Relaxed surfaces of AlTiOs2 (Fm-3m)

Miller indices refer to the conventional cell with roughly a = 6.1 Å. A slab's termination, or an adsorbate's site, needn't be the most stable one. Unless it was free, the lattice is the bulk crystal's, which may come from another functional.

A (110) slab (7 Al, 14 Os and 7 Ti atoms), relaxed in PBEsol:
28
Lattice="4.2864 0 0 0 6.0619 0 0 0 27.5592" pbc="T T F"
Al 0 0 7.254
Os 2.143 1.427 7.439
Ti 0 3.031 7.388
Os 2.143 4.635 7.439
Ti 2.143 0 9.526
Os 0 1.521 9.483
Al 2.143 3.031 9.504
Os 0 4.54 9.483
Os 2.143 1.517 11.638
Ti 0 3.031 11.637
Os 2.143 4.545 11.638
Al 0 0 11.653
Ti 2.143 0 13.78
Os 0 1.52 13.78
Al 2.143 3.031 13.78
Os 0 4.542 13.78
Al 0 0 15.906
Os 2.143 1.517 15.921
Ti 0 3.031 15.922
Os 2.143 4.545 15.921
Ti 2.143 0 18.033
Os 0 1.521 18.076
Al 2.143 3.031 18.055
Os 0 4.54 18.076
Os 2.143 1.427 20.12
Os 2.143 4.635 20.12
Ti 0 3.031 20.172
Al 0 0 20.305

A (100) slab (5 Al, 10 Os and 5 Ti atoms), relaxed in PBEsol with the first 8 atoms held:
20
Lattice="4.2864 0 0 0 4.2864 0 0 0 28.3392" pbc="T T F"
Al 0 0 11.896
Ti 2.143 2.143 11.896
Os 2.143 0 13.412
Os 0 2.143 13.412
Ti 0 0 14.927
Al 2.143 2.143 14.927
Os 2.143 0 16.443
Os 0 2.143 16.443
Os 1.79 0 7.435
Os 0.426 2.143 7.396
Ti 4.139 0 8.894
Al 2.317 2.143 8.909
Os 2.082 0 10.369
Os 0.061 2.143 10.366
Al 0 0 17.927
Ti 2.144 2.143 17.914
Os 2.145 0 19.535
Os 0.001 2.143 19.535
Ti 0 0 20.885
Al 2.143 2.143 20.898

A (210) slab (16 Al, 32 Os and 16 Ti atoms), relaxed in PBEsol:
64
Lattice="6.0619 0 0 0 13.5548 0 0 0 25.5438" pbc="T T F"
Os 1.762 2.251 7.615
Os 4.3 2.251 7.615
Al 0 0.225 7.874
Ti 0 6.522 8.134
Al 3.031 6.683 8.118
Ti 3.031 13.453 8.072
Os 1.643 4.601 8.657
Os 4.419 4.601 8.657
Os 1.337 11.631 8.76
Os 4.725 11.631 8.76
Al 0 9.446 9.308
Ti 3.031 9.598 9.323
Ti 0 2.665 9.472
Al 3.031 2.651 9.676
Os 1.502 7.449 9.978
Os 4.56 7.449 9.978
Os 1.516 0.647 10.06
Os 4.545 0.647 10.06
Al 0 5.403 10.697
Ti 3.031 5.433 10.75
Ti 0 12.197 10.824
Al 3.031 12.168 10.752
Os 1.529 10.142 11.376
Os 4.533 10.142 11.376
Os 1.482 3.393 11.468
Os 4.579 3.393 11.468
Al 0 1.321 12.112
Ti 3.031 1.313 12.091
Al 3.031 8.131 12.071
Ti 0 8.159 12.078
Os 1.505 6.11 12.742
Os 4.556 6.11 12.742
Os 1.526 12.867 12.801
Os 4.536 12.867 12.801
Al 3.031 4.101 13.432
Ti 0 4.109 13.453
Al 0 10.846 13.472
Ti 3.031 10.818 13.466
Os 1.548 2.028 14.076
Os 4.513 2.028 14.076
Os 1.502 8.834 14.168
Os 4.56 8.834 14.168
Ti 3.031 6.78 14.719
Al 3.031 0.018 14.847
Al 0 6.809 14.792
Ti 0 13.543 14.794
Os 1.515 4.775 15.484
Os 4.547 4.775 15.484
Os 1.529 11.528 15.565
Os 4.533 11.528 15.565
Al 0 2.77 15.868
Ti 3.031 2.757 16.072
Ti 0 9.378 16.221
Al 3.031 9.531 16.236
Os 1.694 7.346 16.784
Os 4.368 7.346 16.784
Os 1.388 0.821 16.886
Os 4.674 0.821 16.886
Al 0 12.294 17.426
Ti 3.031 12.455 17.41
Ti 0 5.524 17.472
Al 3.031 5.197 17.669
Os 1.269 3.171 17.929
Os 4.793 3.171 17.929

A (311) slab (14 Al, 28 Os and 14 Ti atoms), relaxed in PBEsol with the first 22 atoms held:
56
Lattice="7.4242 0 0 2.4747 8.2078 0 0 0 27.4941" pbc="T T F"
Al 0 0 11.462
Al 1.237 4.104 11.462
Os 4.949 0.746 11.919
Os 6.187 4.85 11.919
Ti 2.475 1.492 12.376
Ti 3.712 5.596 12.376
Os 7.424 2.238 12.833
Os 8.662 6.342 12.833
Al 4.949 2.985 13.29
Al 6.187 7.089 13.29
Os 2.475 3.731 13.747
Os 3.712 7.835 13.747
Ti 6.187 0.373 14.204
Ti 7.424 4.477 14.204
Os 3.712 1.119 14.661
Os 4.949 5.223 14.661
Al 1.237 1.865 15.118
Al 2.475 5.969 15.118
Os 6.187 2.612 15.575
Os 7.424 6.715 15.575
Ti 3.712 3.358 16.032
Ti 4.949 7.462 16.032
Os 4.141 5.485 7.654
Al 8.828 6.315 7.774
Al 7.306 2.241 7.952
Os 6.247 6.813 8.344
Os 5.004 3.219 8.376
Ti 2.391 3.74 8.748
Ti 3.675 7.846 8.753
Os 6.127 0.339 9.096
Os 7.358 4.532 9.1
Al 3.711 1.119 9.48
Al 4.94 5.243 9.886
Os 1.237 1.865 10.044
Os 2.49 5.965 10.067
Ti 6.167 2.591 10.573
Ti 7.441 6.739 10.578
Os 3.666 3.326 10.973
Os 4.941 7.52 10.972
Os 1.268 4.145 16.494
Os 2.479 8.154 16.489
Al 4.956 0.723 16.902
Al 6.196 4.867 16.904
Os 2.507 1.48 17.437
Os 3.736 5.593 17.472
Ti 7.471 2.219 17.631
Ti 8.667 6.344 17.988
Os 4.999 2.962 18.38
Os 6.216 7.089 18.382
Al 2.522 3.734 18.788
Al 3.7 7.814 18.79
Os 7.367 4.252 19.138
Os 6.197 0.654 19.165
Ti 3.609 1.101 19.621
Ti 5.054 5.207 19.574
Os 0.853 1.976 19.885

A (331) slab (16 Al, 32 Os and 16 Ti atoms), relaxed in PBEsol with the first 22 atoms held:
64
Lattice="8.5728 0 0 2.1432 9.342 0 0 0 25.8255" pbc="T T F"
Ti 4.286 3.933 11.174
Ti 8.573 3.933 11.174
Os 2.143 2.458 11.522
Os 6.43 2.458 11.522
Al 4.286 0.983 11.87
Al 8.573 0.983 11.87
Os 4.286 8.85 12.217
Os 8.573 8.85 12.217
Ti 2.143 7.375 12.565
Ti 6.43 7.375 12.565
Os 4.286 5.9 12.913
Os 8.573 5.9 12.913
Al 2.143 4.425 13.26
Al 6.43 4.425 13.26
Os 4.286 2.95 13.608
Os 8.573 2.95 13.608
Ti 2.143 1.475 13.956
Ti 6.43 1.475 13.956
Os 0 0 14.303
Os 4.286 0 14.303
Al 4.286 7.867 14.651
Al 8.573 7.867 14.651
Al 6.59 9.245 7.709
Al 10.566 9.249 7.716
Os 2.157 1.281 7.762
Os 4.294 8.023 8.135
Os 8.574 7.786 8.19
Ti 2.2 6.382 8.469
Ti 6.383 6.364 8.451
Os 4.321 4.828 8.825
Os 8.525 4.83 8.847
Al 6.428 3.333 9.03
Al 2.132 3.556 9.074
Os 4.181 2.017 9.25
Os 8.667 2.006 9.258
Ti 6.43 0.56 9.699
Ti 2.139 0.425 9.954
Os 2.123 8.333 10.155
Os 6.45 8.333 10.153
Al 4.294 6.87 10.482
Al 8.567 6.865 10.528
Os 2.153 5.424 10.841
Os 6.422 5.393 10.83
Os 2.138 6.38 14.992
Os 6.436 6.416 15.016
Ti 8.565 4.931 15.349
Ti 4.295 4.954 15.253
Os 2.192 3.439 15.717
Os 6.381 3.435 15.72
Al 8.577 2.054 15.809
Al 4.293 1.874 16.062
Os 2.027 0.518 16.501
Os 6.568 0.507 16.528
Ti 2.176 8.17 16.743
Ti 6.4 8.383 16.711
Os 8.563 6.838 17.031
Os 4.308 6.741 17.073
Os 4.286 4.125 17.596
Al 2.037 5.427 17.567
Al 6.532 5.445 17.564
Os 8.565 3.807 17.681
Os 8.56 1.266 18.01
Ti 2.382 2.617 18.081
Ti 6.181 2.629 18.089

A (211) slab (9 Al, 18 Os and 9 Ti atoms), relaxed in PBEsol:
36
Lattice="4.2864 0 0 0 10.4995 0 0 0 24.599" pbc="T T F"
Al 0 0.162 7.35
Ti 0 5.435 7.44
Os 0 2.769 7.595
Os 0 8.08 7.565
Os 2.143 4.311 8.515
Os 2.143 9.492 8.472
Ti 2.143 1.613 8.589
Al 2.143 6.927 8.552
Os 0 0.873 9.833
Os 0 6.111 9.807
Al 0 3.501 9.917
Ti 0 8.759 9.893
Os 2.143 2.599 11.05
Ti 2.143 5.239 11.028
Os 2.143 7.848 11.067
Al 2.143 10.462 11.053
Ti 0 1.75 12.299
Os 0 4.377 12.287
Al 0 7 12.299
Os 0 9.622 12.312
Os 2.143 0.9 13.549
Al 2.143 3.537 13.546
Os 2.143 6.151 13.532
Ti 2.143 8.76 13.571
Al 0 -0.001 14.682
Ti 0 5.241 14.706
Os 0 2.627 14.766
Os 0 7.888 14.792
Ti 2.143 1.887 16.01
Al 2.143 7.072 16.047
Os 2.143 4.507 16.127
Os 2.143 9.688 16.084
Os 0 0.731 17.004
Os 0 5.92 17.034
Al 0 3.338 17.249
Ti 0 8.564 17.159

A (221) slab (22 Al, 44 Os and 22 Ti atoms), relaxed in PBEsol:
88
Lattice="8.5728 0 0 0 12.8592 0 0 0 25.8134" pbc="T T F"
Al 2.356 9.182 7.843
Os 0.027 10.54 7.803
Ti 4.047 2.695 7.892
Ti 0.234 2.76 7.92
Os 6.37 4.08 7.857
Al 6.229 9.245 7.864
Os 0.021 8.076 8.409
Os 2.157 1.257 8.521
Os 6.379 1.578 8.462
Os 4.288 7.731 8.513
Al 8.458 0.105 8.806
Al 4.374 12.743 8.775
Ti 2.068 6.377 8.888
Ti 6.531 6.6 8.872
Os 2.026 11.465 9.122
Os 4.439 4.969 9.241
Os 6.52 11.424 9.227
Os 8.465 4.958 9.263
Al 2.167 3.645 9.817
Ti 4.265 10.062 9.754
Ti -0.001 9.96 10.109
Al 6.439 3.517 10.151
Os 0.052 2.173 10.356
Os 4.239 2.151 10.351
Os 2.167 8.535 10.386
Os 6.403 8.585 10.417
Ti 2.152 0.695 10.919
Ti 6.417 0.709 10.881
Al 0.002 7.146 10.861
Al 4.289 7.11 10.95
Os 2.13 5.704 11.341
Os 4.295 12.152 11.347
Os 6.443 5.735 11.408
Os 8.566 12.177 11.388
Al 2.16 10.729 11.833
Ti 0.017 4.289 11.893
Ti 4.271 4.302 11.902
Al 6.415 10.75 11.879
Os 4.29 9.318 12.343
Os 2.145 2.868 12.376
Os 6.424 2.846 12.467
Os 8.568 9.269 12.48
Al 0 1.429 12.907
Al 4.286 1.429 12.907
Ti 2.176 7.855 12.897
Ti 6.396 7.861 12.916
Os 2.149 0.012 13.347
Os 0.005 6.448 13.333
Os 6.428 12.849 13.438
Os 4.283 6.399 13.47
Al 2.158 4.967 13.934
Ti 4.302 11.415 13.912
Ti 8.556 11.427 13.92
Al 6.413 4.987 13.981
Os 0.007 3.54 14.426
Os 2.13 9.981 14.405
Os 4.277 3.564 14.466
Os 6.443 10.013 14.472
Ti 2.156 2.148 14.932
Ti 6.421 2.163 14.894
Al 4.284 8.607 14.863
Al 8.571 8.571 14.952
Os 2.17 7.132 15.397
Os 6.406 7.182 15.427
Os 4.333 0.707 15.462
Os 8.521 0.685 15.457
Ti 0.001 5.757 15.704
Al 2.134 12.2 15.663
Al 6.406 12.072 15.997
Ti 4.308 5.655 16.06
Os 2.052 4.293 16.587
Os 4.133 10.748 16.573
Os 0.108 10.759 16.551
Os 6.547 4.252 16.691
Ti 2.042 9.117 16.942
Ti 6.505 9.34 16.925
Al 0.115 2.752 17.008
Al 4.199 2.973 17.038
Os 6.416 1.601 17.293
Os 4.285 7.985 17.301
Os 2.194 1.28 17.351
Os 8.551 7.641 17.404
Ti 8.339 0.097 17.894
Ti 4.526 0.163 17.922
Al 2.344 6.471 17.949
Os 8.546 5.177 18.011
Al 6.217 6.534 17.97
Os 2.203 11.637 17.957
